Relaxed surfaces of CaRu2O6 (P-31m)

Miller indices refer to the conventional cell with roughly a = 5.3 Å, c = 4.9 Å. A slab's termination, or an adsorbate's site, needn't be the most stable one. Unless it was free, the lattice is the bulk crystal's, which may come from another functional.

A (10-11) slab with H2O added as an adsorbate (12 Ca, 2 H, 73 O and 24 Ru atoms), relaxed in r2SCAN with the first 36 atoms held:
111
Lattice="10.352 0 0 0 13.2906 0 0 0 23.9" pbc="T T F"
O 3.574 6.466 6.255
O 8.75 6.466 6.255
O 0.987 13.103 6.256
O 6.161 13.112 6.256
O 1.885 2.485 6.463
O 7.068 2.49 6.463
O 4.477 9.135 6.47
O 9.655 9.135 6.468
Ru 2.442 0.859 6.94
Ru 7.619 0.861 6.938
Ru 5.031 7.506 6.94
Ru 10.208 7.506 6.939
O 0.92 5.744 7.03
O 6.096 5.745 7.03
O 3.508 12.39 7.031
O 8.683 12.392 7.031
O 4.204 1.44 7.501
O 9.382 1.438 7.502
Ca 0.06 3.58 7.478
Ca 5.238 3.58 7.478
O 1.618 8.084 7.502
O 6.794 8.085 7.502
Ca 2.645 10.228 7.48
Ca 7.823 10.227 7.479
Ru 2.51 6.366 7.827
Ru 7.686 6.367 7.827
Ru 5.098 13.012 7.828
Ru 10.274 13.013 7.827
O 3.24 4.61 8.313
O 8.416 4.611 8.312
O 0.65 11.256 8.316
O 5.828 11.258 8.315
O 1.59 0.613 8.563
O 6.766 0.618 8.561
O 4.179 7.259 8.563
O 9.355 7.26 8.562
O 0.953 3.515 9.564
O 6.117 3.485 9.59
O 3.55 10.134 9.573
O 8.719 10.138 9.581
O 1.871 6.173 9.679
O 7.026 6.17 9.673
O 4.454 12.814 9.68
O 9.621 12.81 9.677
Ru 2.586 4.425 10.121
Ru 7.74 4.426 10.117
Ru 5.173 11.067 10.121
Ru 10.344 11.07 10.122
O 8.713 2.758 10.411
O 0.961 9.395 10.422
O 6.14 9.396 10.434
O 3.539 2.747 10.451
Ca 7.751 0.593 10.703
Ca -0.001 7.241 10.702
Ca 5.168 7.235 10.706
Ca 2.615 0.573 10.763
O 4.196 5.071 10.991
O 9.359 5.094 10.96
O 1.615 11.72 10.964
O 6.787 11.726 10.978
Ru 10.329 3.427 11.245
Ru 5.163 3.393 11.298
Ru 2.58 10.049 11.267
Ru 7.758 10.055 11.281
O 0.687 1.672 11.652
O 3.304 8.307 11.718
O 8.484 8.312 11.726
O 5.881 1.651 11.753
O 6.788 4.335 11.821
O 1.598 4.354 11.802
O 4.201 10.985 11.811
O 9.383 10.986 11.821
O 8.747 0.579 12.839
O 1.001 7.211 12.842
O 6.176 7.224 12.844
O 3.619 0.533 12.926
O 4.528 3.215 13.116
O 9.68 3.228 13.063
O 1.929 9.865 13.078
O 7.111 9.875 13.094
Ru 0.085 1.481 13.504
Ru 5.245 1.454 13.611
Ru 2.667 8.12 13.572
Ru 7.844 8.121 13.579
O 0.978 13.058 13.773
Ca 2.524 4.287 13.876
Ca 7.683 4.256 13.919
O 3.566 6.407 13.9
O 8.733 6.399 13.906
Ca 5.097 10.925 13.905
Ca 10.31 10.911 13.912
O 6.182 13.036 13.944
O 1.677 2.133 14.257
O 6.861 2.088 14.409
O 4.257 8.746 14.365
O 9.438 8.74 14.369
Ru 7.934 0.34 14.482
Ru 0.145 6.977 14.466
Ru 5.324 6.988 14.468
Ru 2.675 0.325 14.553
O 0.7 5.349 14.948
O 3.257 11.96 14.901
O 5.874 5.36 14.953
O 8.523 12.018 14.98
O 1.606 8.018 15.146
O 4.178 1.326 15.187
O 9.483 1.33 15.175
O 6.783 8.027 15.154
H 0.597 0.736 16.138
O 1.477 0.376 16.414
H 1.839 1.002 17.051

A (10-11) slab with H2O added as an adsorbate (12 Ca, 2 H, 73 O and 24 Ru atoms), relaxed in r2SCAN with the first 36 atoms held:
111
Lattice="10.352 0 0 0 13.2906 0 0 0 23.9" pbc="T T F"
O 3.574 6.466 6.255
O 8.75 6.466 6.255
O 0.987 13.103 6.256
O 6.161 13.112 6.256
O 1.885 2.485 6.463
O 7.068 2.49 6.463
O 4.477 9.135 6.47
O 9.655 9.135 6.468
Ru 2.442 0.859 6.94
Ru 7.619 0.861 6.938
Ru 5.031 7.506 6.94
Ru 10.208 7.506 6.939
O 0.92 5.744 7.03
O 6.096 5.745 7.03
O 3.508 12.39 7.031
O 8.683 12.392 7.031
O 4.204 1.44 7.501
O 9.382 1.438 7.502
Ca 0.06 3.58 7.478
Ca 5.238 3.58 7.478
O 1.618 8.084 7.502
O 6.794 8.085 7.502
Ca 2.645 10.228 7.48
Ca 7.823 10.227 7.479
Ru 2.51 6.366 7.827
Ru 7.686 6.367 7.827
Ru 5.098 13.012 7.828
Ru 10.274 13.013 7.827
O 3.24 4.61 8.313
O 8.416 4.611 8.312
O 0.65 11.256 8.316
O 5.828 11.258 8.315
O 1.59 0.613 8.563
O 6.766 0.618 8.561
O 4.179 7.259 8.563
O 9.355 7.26 8.562
O 0.96 3.49 9.578
O 6.139 3.498 9.575
O 3.55 10.141 9.581
O 8.724 10.143 9.582
O 1.861 6.168 9.677
O 7.043 6.171 9.678
O 4.454 12.816 9.68
O 9.627 12.817 9.68
Ru 2.582 4.425 10.121
Ru 7.763 4.427 10.121
Ru 5.174 11.07 10.126
Ru 10.347 11.075 10.129
O 3.554 2.755 10.423
O 8.726 2.752 10.427
O 0.966 9.4 10.425
O 6.143 9.402 10.433
Ca 2.585 0.596 10.697
Ca 7.758 0.594 10.705
Ca 5.176 7.245 10.697
Ca 10.349 7.244 10.7
O 4.202 5.088 10.962
O 9.383 5.08 10.97
O 1.619 11.729 10.971
O 6.791 11.728 10.98
Ru 5.17 3.42 11.269
Ru 10.346 3.407 11.274
Ru 2.579 10.059 11.278
Ru 7.766 10.058 11.281
O 0.708 1.658 11.72
O 5.888 1.676 11.721
O 3.299 8.305 11.714
O 8.482 8.308 11.72
O 1.62 4.333 11.819
O 6.794 4.347 11.816
O 4.208 10.984 11.824
O 9.387 10.983 11.821
O 3.571 0.584 12.839
O 0.995 7.197 12.84
O 6.164 7.226 12.836
O 8.75 0.56 12.856
O 4.51 3.242 13.075
O 9.686 3.218 13.082
O 1.928 9.853 13.083
O 7.119 9.869 13.095
Ru 0.065 1.465 13.568
Ru 5.235 1.488 13.569
Ru 2.663 8.107 13.556
Ru 7.84 8.107 13.57
Ca 2.521 4.257 13.923
Ca 7.695 4.254 13.918
O 3.56 6.389 13.88
O 8.728 6.381 13.882
Ca 5.132 10.912 13.916
O 0.977 13.052 13.905
O 6.115 13.07 13.891
Ca 10.235 10.914 14.025
O 1.655 2.098 14.37
O 6.828 2.104 14.365
O 4.245 8.741 14.365
O 9.431 8.702 14.378
Ru 7.879 0.341 14.477
Ru 2.725 0.363 14.466
Ru 0.134 6.947 14.457
Ru 5.313 6.974 14.459
O 0.674 5.315 14.935
O 5.87 5.347 14.932
O 3.33 12.029 14.97
O 8.355 11.992 14.968
O 4.168 1.432 15.141
O 9.35 1.36 15.141
O 6.774 8.009 15.141
O 1.621 7.956 15.159
H 2.061 11.028 15.739
H 1.419 9.627 15.938
O 1.214 10.58 15.943

A (10-11) slab with NH3 added as an adsorbate (12 Ca, 3 H, 1 N, 72 O and 24 Ru atoms), relaxed in r2SCAN with the first 36 atoms held:
112
Lattice="10.352 0 0 0 13.2906 0 0 0 23.9" pbc="T T F"
O 3.574 6.466 6.255
O 8.75 6.466 6.255
O 0.987 13.103 6.256
O 6.161 13.112 6.256
O 1.885 2.485 6.463
O 7.068 2.49 6.463
O 4.477 9.135 6.47
O 9.655 9.135 6.468
Ru 2.442 0.859 6.94
Ru 7.619 0.861 6.938
Ru 5.031 7.506 6.94
Ru 10.208 7.506 6.939
O 0.92 5.744 7.03
O 6.096 5.745 7.03
O 3.508 12.39 7.031
O 8.683 12.392 7.031
O 4.204 1.44 7.501
O 9.382 1.438 7.502
Ca 0.06 3.58 7.478
Ca 5.238 3.58 7.478
O 1.618 8.084 7.502
O 6.794 8.085 7.502
Ca 2.645 10.228 7.48
Ca 7.823 10.227 7.479
Ru 2.51 6.366 7.827
Ru 7.686 6.367 7.827
Ru 5.098 13.012 7.828
Ru 10.274 13.013 7.827
O 3.24 4.61 8.313
O 8.416 4.611 8.312
O 0.65 11.256 8.316
O 5.828 11.258 8.315
O 1.59 0.613 8.563
O 6.766 0.618 8.561
O 4.179 7.259 8.563
O 9.355 7.26 8.562
O 0.961 3.489 9.578
O 6.139 3.499 9.575
O 3.546 10.142 9.587
O 8.724 10.143 9.582
O 1.861 6.168 9.677
O 7.043 6.172 9.677
O 4.454 12.817 9.68
O 9.628 12.817 9.68
Ru 2.583 4.425 10.121
Ru 7.763 4.428 10.121
Ru 5.173 11.071 10.127
Ru 10.347 11.075 10.13
O 3.556 2.756 10.425
O 8.727 2.752 10.425
O 0.966 9.401 10.435
O 6.141 9.403 10.435
Ca 2.583 0.597 10.692
Ca 7.76 0.594 10.704
Ca 5.173 7.245 10.698
Ca 10.349 7.244 10.701
O 4.201 5.088 10.964
O 9.384 5.08 10.969
O 1.617 11.73 10.975
O 6.791 11.73 10.979
Ru 5.173 3.42 11.27
Ru 10.346 3.406 11.273
Ru 2.579 10.061 11.286
Ru 7.765 10.059 11.283
O 0.712 1.658 11.72
O 5.899 1.682 11.725
O 3.303 8.311 11.727
O 8.481 8.31 11.721
O 1.619 4.333 11.818
O 6.795 4.352 11.815
O 4.208 10.989 11.826
O 9.385 10.985 11.821
O 3.579 0.598 12.824
O 1.001 7.2 12.839
O 6.158 7.232 12.835
O 8.757 0.556 12.853
O 4.519 3.245 13.078
O 9.684 3.213 13.08
O 1.932 9.862 13.101
O 7.12 9.871 13.096
Ru 0.071 1.465 13.569
Ru 5.242 1.488 13.573
Ru 2.663 8.112 13.57
Ru 7.837 8.105 13.571
Ca 2.525 4.258 13.917
Ca 7.695 4.252 13.913
O 3.562 6.389 13.889
O 8.719 6.378 13.873
Ca 5.129 10.908 13.915
O 0.99 13.052 13.9
O 6.122 13.067 13.896
Ca 10.26 10.905 14.017
O 1.657 2.105 14.367
O 6.839 2.1 14.369
Ru 0.131 6.933 14.449
O 4.245 8.741 14.383
O 9.432 8.692 14.376
Ru 7.888 0.337 14.473
Ru 2.738 0.367 14.451
Ru 5.315 6.974 14.46
O 0.657 5.296 14.926
O 5.877 5.351 14.939
O 8.373 11.994 14.981
O 3.353 12.053 14.969
O 4.175 1.449 15.144
O 9.361 1.356 15.146
O 6.777 8.014 15.146
O 1.614 7.925 15.156
H 1.935 11.081 16.106
N 1.02 10.642 16.206
H 1.191 9.647 16.322
H 0.589 10.988 17.055

A (10-11) slab with NH3 added as an adsorbate (12 Ca, 3 H, 1 N, 72 O and 24 Ru atoms), relaxed in r2SCAN with the first 36 atoms held:
112
Lattice="10.352 0 0 0 13.2906 0 0 0 23.9" pbc="T T F"
O 3.574 6.466 6.255
O 8.75 6.466 6.255
O 0.987 13.103 6.256
O 6.161 13.112 6.256
O 1.885 2.485 6.463
O 7.068 2.49 6.463
O 4.477 9.135 6.47
O 9.655 9.135 6.468
Ru 2.442 0.859 6.94
Ru 7.619 0.861 6.938
Ru 5.031 7.506 6.94
Ru 10.208 7.506 6.939
O 0.92 5.744 7.03
O 6.096 5.745 7.03
O 3.508 12.39 7.031
O 8.683 12.392 7.031
O 4.204 1.44 7.501
O 9.382 1.438 7.502
Ca 0.06 3.58 7.478
Ca 5.238 3.58 7.478
O 1.618 8.084 7.502
O 6.794 8.085 7.502
Ca 2.645 10.228 7.48
Ca 7.823 10.227 7.479
Ru 2.51 6.366 7.827
Ru 7.686 6.367 7.827
Ru 5.098 13.012 7.828
Ru 10.274 13.013 7.827
O 3.24 4.61 8.313
O 8.416 4.611 8.312
O 0.65 11.256 8.316
O 5.828 11.258 8.315
O 1.59 0.613 8.563
O 6.766 0.618 8.561
O 4.179 7.259 8.563
O 9.355 7.26 8.562
O 0.944 3.518 9.571
O 6.12 3.495 9.579
O 3.548 10.13 9.572
O 8.716 10.137 9.584
O 1.868 6.173 9.678
O 7.03 6.173 9.675
O 4.457 12.808 9.678
O 9.62 12.81 9.677
Ru 2.585 4.425 10.121
Ru 7.736 4.427 10.116
Ru 5.172 11.062 10.119
Ru 10.341 11.071 10.122
O 3.533 2.748 10.435
O 8.714 2.76 10.419
O 0.957 9.392 10.42
O 6.139 9.392 10.436
Ca 7.75 0.594 10.7
Ca 5.165 7.232 10.706
Ca 10.346 7.245 10.699
Ca 2.656 0.555 10.795
O 4.192 5.073 10.987
O 9.359 5.094 10.97
O 1.612 11.716 10.967
O 6.786 11.723 10.975
Ru 5.162 3.388 11.284
Ru 10.325 3.44 11.253
Ru 2.577 10.043 11.264
Ru 7.755 10.054 11.285
O 0.708 1.662 11.655
O 5.869 1.651 11.702
O 3.3 8.302 11.719
O 8.479 8.311 11.731
O 1.6 4.349 11.807
O 6.785 4.334 11.817
O 4.195 10.98 11.805
O 9.381 10.985 11.823
O 8.764 0.59 12.84
O 0.987 7.21 12.838
O 6.167 7.222 12.844
O 3.622 0.518 12.944
O 4.511 3.203 13.1
O 9.701 3.22 13.079
O 1.93 9.86 13.078
O 7.101 9.875 13.1
Ru 0.139 1.462 13.463
Ru 5.189 1.427 13.563
Ru 2.657 8.107 13.571
Ru 7.834 8.118 13.581
O 0.964 13.067 13.804
Ca 7.673 4.228 13.916
Ca 2.519 4.276 13.885
O 3.555 6.396 13.897
O 8.723 6.393 13.908
Ca 5.048 10.902 13.902
Ca 10.314 10.909 13.91
O 6.178 12.985 13.872
O 1.691 2.107 14.291
Ru 7.865 0.317 14.431
O 6.863 2.059 14.363
O 4.246 8.729 14.37
O 9.427 8.741 14.371
Ru 0.133 6.974 14.462
Ru 5.317 6.974 14.467
Ru 2.658 0.308 14.724
O 0.696 5.35 14.945
O 5.862 5.344 14.945
O 3.231 11.923 14.967
O 8.552 12.057 15.008
O 1.594 8.019 15.143
O 4.236 1.296 15.182
O 6.772 8.013 15.156
O 9.459 1.356 15.261
H 10.023 0.828 15.856
N 1.865 0.419 16.524
H 1.902 1.343 16.942
H 2.21 13.02 17.18

A (10-11) slab with NH3 added as an adsorbate (12 Ca, 3 H, 1 N, 72 O and 24 Ru atoms), relaxed in r2SCAN with the first 36 atoms held:
112
Lattice="10.352 0 0 0 13.2906 0 0 0 23.9" pbc="T T F"
O 3.574 6.466 6.255
O 8.75 6.466 6.255
O 0.987 13.103 6.256
O 6.161 13.112 6.256
O 1.885 2.485 6.463
O 7.068 2.49 6.463
O 4.477 9.135 6.47
O 9.655 9.135 6.468
Ru 2.442 0.859 6.94
Ru 7.619 0.861 6.938
Ru 5.031 7.506 6.94
Ru 10.208 7.506 6.939
O 0.92 5.744 7.03
O 6.096 5.745 7.03
O 3.508 12.39 7.031
O 8.683 12.392 7.031
O 4.204 1.44 7.501
O 9.382 1.438 7.502
Ca 0.06 3.58 7.478
Ca 5.238 3.58 7.478
O 1.618 8.084 7.502
O 6.794 8.085 7.502
Ca 2.645 10.228 7.48
Ca 7.823 10.227 7.479
Ru 2.51 6.366 7.827
Ru 7.686 6.367 7.827
Ru 5.098 13.012 7.828
Ru 10.274 13.013 7.827
O 3.24 4.61 8.313
O 8.416 4.611 8.312
O 0.65 11.256 8.316
O 5.828 11.258 8.315
O 1.59 0.613 8.563
O 6.766 0.618 8.561
O 4.179 7.259 8.563
O 9.355 7.26 8.562
O 0.953 3.507 9.57
O 6.123 3.488 9.584
O 3.542 10.136 9.576
O 8.714 10.137 9.579
O 1.868 6.173 9.678
O 7.031 6.169 9.675
O 4.451 12.813 9.679
O 9.619 12.812 9.676
Ru 2.583 4.424 10.12
Ru 7.747 4.425 10.119
Ru 5.166 11.068 10.119
Ru 10.34 11.071 10.119
O 3.539 2.749 10.442
O 8.718 2.753 10.421
O 0.955 9.396 10.428
O 6.132 9.394 10.434
Ca 7.752 0.593 10.706
Ca 5.166 7.233 10.706
Ca 10.348 7.236 10.702
Ca 2.62 0.576 10.776
O 4.195 5.075 10.985
O 9.364 5.088 10.966
O 1.606 11.724 10.971
O 6.781 11.726 10.975
Ru 5.164 3.396 11.287
Ru 10.335 3.418 11.26
Ru 2.574 10.053 11.27
Ru 7.75 10.054 11.276
O 0.708 1.675 11.696
O 5.875 1.652 11.733
O 3.302 8.314 11.726
O 8.481 8.316 11.729
O 6.788 4.337 11.819
O 1.602 4.356 11.806
O 4.194 10.99 11.809
O 9.371 10.994 11.812
O 8.766 0.578 12.841
O 0.997 7.223 12.844
O 6.174 7.228 12.845
O 3.61 0.535 12.93
O 4.519 3.217 13.103
O 9.689 3.232 13.075
O 1.926 9.875 13.085
O 7.106 9.879 13.093
Ru 0.087 1.484 13.549
Ru 5.231 1.453 13.589
Ru 2.662 8.128 13.579
Ru 7.84 8.127 13.581
Ca 2.522 4.285 13.877
Ca 7.685 4.255 13.914
O 3.56 6.413 13.907
O 8.732 6.406 13.913
Ca 5.087 10.937 13.899
Ca 10.282 10.925 13.885
O 6.177 13.037 13.927
O 0.977 13.065 13.865
O 1.674 2.137 14.32
O 6.851 2.096 14.378
O 4.255 8.752 14.371
O 9.433 8.751 14.372
Ru 7.922 0.358 14.473
Ru 0.143 6.987 14.467
Ru 5.321 6.992 14.469
Ru 2.691 0.339 14.605
O 0.704 5.363 14.955
O 5.872 5.366 14.956
O 3.278 11.969 14.961
O 8.525 12.043 14.993
O 4.206 1.351 15.191
O 9.421 1.392 15.172
O 1.602 8.033 15.155
O 6.779 8.033 15.157
H 0.773 0.759 16.407
N 1.742 0.467 16.55
H 1.77 12.875 17.048
H 2.219 1.169 17.103

A (10-11) slab (12 Ca, 72 O and 24 Ru atoms), relaxed in r2SCAN with the first 36 atoms held:
108
Lattice="10.352 0 0 0 13.2906 0 0 0 23.9" pbc="T T F"
O 3.574 6.466 6.255
O 8.75 6.466 6.255
O 0.987 13.103 6.256
O 6.161 13.112 6.256
O 1.885 2.485 6.463
O 7.068 2.49 6.463
O 4.477 9.135 6.47
O 9.655 9.135 6.468
Ru 2.442 0.859 6.94
Ru 7.619 0.861 6.938
Ru 5.031 7.506 6.94
Ru 10.208 7.506 6.939
O 0.92 5.744 7.03
O 6.096 5.745 7.03
O 3.508 12.39 7.031
O 8.683 12.392 7.031
O 4.204 1.44 7.501
O 9.382 1.438 7.502
Ca 0.06 3.58 7.478
Ca 5.238 3.58 7.478
O 1.618 8.084 7.502
O 6.794 8.085 7.502
Ca 2.645 10.228 7.48
Ca 7.823 10.227 7.479
Ru 2.51 6.366 7.827
Ru 7.686 6.367 7.827
Ru 5.098 13.012 7.828
Ru 10.274 13.013 7.827
O 3.24 4.61 8.313
O 8.416 4.611 8.312
O 0.65 11.256 8.316
O 5.828 11.258 8.315
O 1.59 0.613 8.563
O 6.766 0.618 8.561
O 4.179 7.259 8.563
O 9.355 7.26 8.562
O 0.961 3.495 9.579
O 6.137 3.495 9.58
O 3.547 10.142 9.58
O 8.723 10.141 9.581
O 1.864 6.17 9.678
O 7.041 6.17 9.678
O 4.452 12.817 9.679
O 9.627 12.816 9.678
Ru 2.585 4.426 10.123
Ru 7.762 4.427 10.123
Ru 5.172 11.073 10.125
Ru 10.348 11.073 10.125
O 3.553 2.754 10.429
O 8.729 2.754 10.428
O 0.964 9.4 10.43
O 6.14 9.4 10.43
Ca 2.584 0.596 10.703
Ca 7.759 0.597 10.699
Ca 5.173 7.241 10.701
Ca 10.347 7.242 10.7
O 4.204 5.083 10.971
O 9.38 5.083 10.971
O 1.614 11.729 10.973
O 6.791 11.729 10.973
Ru 5.172 3.411 11.276
Ru 10.348 3.41 11.277
Ru 2.583 10.056 11.277
Ru 7.758 10.057 11.278
O 0.716 1.668 11.724
O 5.89 1.666 11.722
O 3.304 8.313 11.722
O 8.478 8.313 11.723
O 1.621 4.342 11.82
O 6.797 4.341 11.82
O 4.207 10.988 11.821
O 9.383 10.988 11.822
O 3.578 0.574 12.843
O 8.751 0.582 12.836
O 0.989 7.223 12.838
O 6.166 7.222 12.839
O 4.516 3.227 13.087
O 9.693 3.228 13.087
O 1.929 9.871 13.087
O 7.104 9.872 13.089
Ru 0.068 1.471 13.575
Ru 5.247 1.473 13.573
Ru 2.658 8.116 13.574
Ru 7.833 8.117 13.574
Ca 2.518 4.256 13.922
Ca 7.697 4.257 13.922
O 3.551 6.398 13.899
O 8.727 6.399 13.9
Ca 5.105 10.902 13.923
Ca 10.286 10.901 13.923
O 0.959 13.045 13.899
O 6.139 13.043 13.901
O 1.66 2.091 14.371
O 6.835 2.095 14.371
O 4.249 8.736 14.37
O 9.424 8.738 14.371
Ru 2.723 0.33 14.465
Ru 7.901 0.334 14.459
Ru 0.137 6.978 14.461
Ru 5.313 6.976 14.462
O 0.69 5.349 14.936
O 5.866 5.348 14.936
O 3.271 11.99 14.937
O 8.46 11.999 14.936
O 4.183 1.366 15.145
O 9.356 1.383 15.146
O 1.594 8.021 15.145
O 6.77 8.018 15.146

A (10-11) slab with CO added as an adsorbate (1 C, 12 Ca, 73 O and 24 Ru atoms), relaxed in r2SCAN with the first 36 atoms held:
110
Lattice="10.352 0 0 0 13.2906 0 0 0 23.9" pbc="T T F"
O 3.574 6.466 6.255
O 8.75 6.466 6.255
O 0.987 13.103 6.256
O 6.161 13.112 6.256
O 1.885 2.485 6.463
O 7.068 2.49 6.463
O 4.477 9.135 6.47
O 9.655 9.135 6.468
Ru 2.442 0.859 6.94
Ru 7.619 0.861 6.938
Ru 5.031 7.506 6.94
Ru 10.208 7.506 6.939
O 0.92 5.744 7.03
O 6.096 5.745 7.03
O 3.508 12.39 7.031
O 8.683 12.392 7.031
O 4.204 1.44 7.501
O 9.382 1.438 7.502
Ca 0.06 3.58 7.478
Ca 5.238 3.58 7.478
O 1.618 8.084 7.502
O 6.794 8.085 7.502
Ca 2.645 10.228 7.48
Ca 7.823 10.227 7.479
Ru 2.51 6.366 7.827
Ru 7.686 6.367 7.827
Ru 5.098 13.012 7.828
Ru 10.274 13.013 7.827
O 3.24 4.61 8.313
O 8.416 4.611 8.312
O 0.65 11.256 8.316
O 5.828 11.258 8.315
O 1.59 0.613 8.563
O 6.766 0.618 8.561
O 4.179 7.259 8.563
O 9.355 7.26 8.562
O 0.96 3.493 9.579
O 6.137 3.497 9.579
O 3.548 10.142 9.582
O 8.723 10.141 9.582
O 1.863 6.169 9.677
O 7.041 6.171 9.678
O 4.453 12.817 9.679
O 9.627 12.816 9.679
Ru 2.585 4.426 10.123
Ru 7.762 4.427 10.122
Ru 5.173 11.072 10.126
Ru 10.347 11.073 10.127
O 3.554 2.755 10.428
O 8.728 2.754 10.428
O 0.965 9.4 10.43
O 6.14 9.401 10.432
Ca 2.584 0.596 10.7
Ca 7.76 0.596 10.702
Ca 5.173 7.243 10.7
Ca 10.348 7.243 10.7
O 4.203 5.085 10.969
O 9.381 5.083 10.97
O 1.616 11.729 10.973
O 6.791 11.729 10.976
Ru 5.172 3.414 11.275
Ru 10.347 3.41 11.276
Ru 2.581 10.057 11.278
Ru 7.761 10.057 11.281
O 0.714 1.666 11.723
O 5.893 1.671 11.724
O 3.302 8.311 11.722
O 8.48 8.312 11.725
O 1.62 4.34 11.82
O 6.796 4.345 11.819
O 4.207 10.987 11.822
O 9.384 10.986 11.822
O 3.577 0.584 12.836
O 8.754 0.574 12.845
O 0.99 7.216 12.839
O 6.162 7.225 12.839
O 4.517 3.233 13.085
O 9.691 3.225 13.085
O 1.927 9.866 13.089
O 7.109 9.872 13.092
Ru 0.07 1.472 13.574
Ru 5.245 1.477 13.574
Ru 2.658 8.114 13.571
Ru 7.834 8.113 13.575
Ca 2.521 4.257 13.921
Ca 7.695 4.256 13.92
O 3.553 6.396 13.898
O 8.725 6.393 13.894
Ca 5.113 10.906 13.921
O 0.969 13.049 13.902
O 6.134 13.052 13.9
Ca 10.279 10.904 13.958
O 1.66 2.097 14.37
O 6.836 2.096 14.371
O 4.246 8.74 14.371
O 9.424 8.724 14.376
Ru 2.728 0.342 14.461
Ru 7.897 0.335 14.468
Ru 0.135 6.967 14.46
Ru 5.312 6.977 14.463
O 0.682 5.337 14.937
O 5.868 5.35 14.937
O 3.3 12.011 14.948
O 8.428 11.995 14.953
O 4.18 1.394 15.146
O 9.357 1.374 15.147
O 1.602 7.995 15.15
O 6.77 8.018 15.148
C 1.164 10.58 16.393
O 1.688 10.405 17.372

A (10-11) slab with CO added as an adsorbate (1 C, 12 Ca, 73 O and 24 Ru atoms), relaxed in r2SCAN with the first 36 atoms held:
110
Lattice="10.352 0 0 0 13.2906 0 0 0 23.9" pbc="T T F"
O 3.574 6.466 6.255
O 8.75 6.466 6.255
O 0.987 13.103 6.256
O 6.161 13.112 6.256
O 1.885 2.485 6.463
O 7.068 2.49 6.463
O 4.477 9.135 6.47
O 9.655 9.135 6.468
Ru 2.442 0.859 6.94
Ru 7.619 0.861 6.938
Ru 5.031 7.506 6.94
Ru 10.208 7.506 6.939
O 0.92 5.744 7.03
O 6.096 5.745 7.03
O 3.508 12.39 7.031
O 8.683 12.392 7.031
O 4.204 1.44 7.501
O 9.382 1.438 7.502
Ca 0.06 3.58 7.478
Ca 5.238 3.58 7.478
O 1.618 8.084 7.502
O 6.794 8.085 7.502
Ca 2.645 10.228 7.48
Ca 7.823 10.227 7.479
Ru 2.51 6.366 7.827
Ru 7.686 6.367 7.827
Ru 5.098 13.012 7.828
Ru 10.274 13.013 7.827
O 3.24 4.61 8.313
O 8.416 4.611 8.312
O 0.65 11.256 8.316
O 5.828 11.258 8.315
O 1.59 0.613 8.563
O 6.766 0.618 8.561
O 4.179 7.259 8.563
O 9.355 7.26 8.562
O 0.953 3.506 9.571
O 6.127 3.485 9.581
O 3.543 10.137 9.576
O 8.718 10.138 9.579
O 1.867 6.173 9.677
O 7.033 6.166 9.676
O 4.453 12.812 9.679
O 9.62 12.812 9.677
Ru 2.58 4.424 10.118
Ru 7.75 4.422 10.119
Ru 5.169 11.067 10.12
Ru 10.343 11.072 10.12
O 3.536 2.751 10.432
O 8.722 2.751 10.42
O 0.958 9.397 10.426
O 6.136 9.394 10.432
Ca 7.745 0.595 10.694
Ca 5.167 7.234 10.702
Ca 10.348 7.237 10.701
Ca 2.633 0.574 10.795
O 4.198 5.075 10.976
O 9.367 5.085 10.969
O 1.607 11.725 10.977
O 6.785 11.724 10.974
Ru 5.16 3.398 11.278
Ru 10.338 3.415 11.265
Ru 2.575 10.052 11.271
Ru 7.755 10.052 11.275
O 5.842 1.636 11.708
O 0.711 1.674 11.71
O 3.302 8.311 11.72
O 8.481 8.311 11.723
O 1.607 4.35 11.809
O 6.79 4.322 11.819
O 4.197 10.988 11.811
O 9.377 10.987 11.816
O 8.766 0.576 12.813
O 0.993 7.218 12.841
O 6.17 7.223 12.838
O 3.578 0.549 12.962
O 4.507 3.217 13.091
O 9.7 3.226 13.072
O 1.924 9.868 13.083
O 7.111 9.874 13.091
Ru 5.21 1.449 13.566
Ru 0.085 1.462 13.556
Ru 2.661 8.118 13.573
Ru 7.838 8.115 13.574
Ca 7.696 4.244 13.919
Ca 2.514 4.27 13.895
O 3.556 6.402 13.899
O 8.73 6.399 13.903
Ca 5.11 10.912 13.892
Ca 10.282 10.904 13.901
O 6.164 13.029 13.903
O 0.961 13.079 13.893
O 6.837 2.094 14.339
Ru 7.904 0.363 14.434
O 1.662 2.109 14.358
O 4.253 8.741 14.365
O 9.429 8.741 14.369
Ru 0.14 6.979 14.464
Ru 5.318 6.98 14.461
Ru 2.685 0.337 14.694
O 0.695 5.352 14.943
O 5.871 5.353 14.939
O 3.266 11.937 14.922
O 8.525 12.057 14.959
O 9.378 1.439 15.118
O 1.599 8.022 15.147
O 6.774 8.022 15.148
O 4.222 1.343 15.179
C 1.936 0.389 16.578
O 1.573 0.465 17.644

A (10-11) slab with CO added as an adsorbate (1 C, 6 Ca, 37 O and 12 Ru atoms), relaxed in r2SCAN with the first 34 atoms held:
56
Lattice="5.176 0 0 0 13.2906 0 0 0 23.9" pbc="T T F"
O 3.577 6.466 6.255
O 0.989 13.111 6.255
O 1.895 2.491 6.463
O 4.483 9.136 6.463
Ru 2.448 0.862 6.937
Ru 5.035 7.507 6.937
O 0.923 5.747 7.029
O 3.512 12.392 7.029
O 4.209 1.44 7.501
Ca 0.065 3.582 7.478
O 1.621 8.085 7.501
Ca 2.653 10.227 7.478
Ru 2.514 6.367 7.826
Ru 5.102 13.013 7.826
O 3.243 4.612 8.313
O 0.655 11.257 8.313
O 1.595 0.616 8.56
O 4.183 7.262 8.56
O 0.964 3.497 9.58
O 3.552 10.143 9.58
O 1.868 6.172 9.678
O 4.456 12.817 9.678
Ru 2.589 4.428 10.123
Ru 0.001 11.074 10.123
O 3.557 2.756 10.429
O 0.969 9.402 10.429
Ca 2.588 0.598 10.7
Ca 0 7.243 10.7
O 4.207 5.085 10.971
O 1.619 11.731 10.971
Ru 5.175 3.413 11.277
Ru 2.587 10.058 11.277
O 0.72 1.67 11.722
O 3.308 8.315 11.722
O 1.622 4.35 11.816
O 4.209 10.991 11.813
O 1 7.225 12.84
O 3.583 0.577 12.921
O 4.526 3.229 13.085
O 1.941 9.873 13.088
Ru 0.051 1.451 13.549
Ru 2.67 8.117 13.575
Ca 2.52 4.253 13.903
O 3.563 6.402 13.904
Ca 5.126 10.906 13.882
O 0.98 13.061 13.88
O 1.655 2.116 14.348
O 4.261 8.743 14.367
Ru 0.15 6.983 14.464
Ru 2.686 0.359 14.636
O 3.337 11.982 14.907
O 0.705 5.359 14.95
O 1.607 8.028 15.15
O 4.232 1.38 15.155
C 1.919 0.401 16.537
O 1.557 0.467 17.603
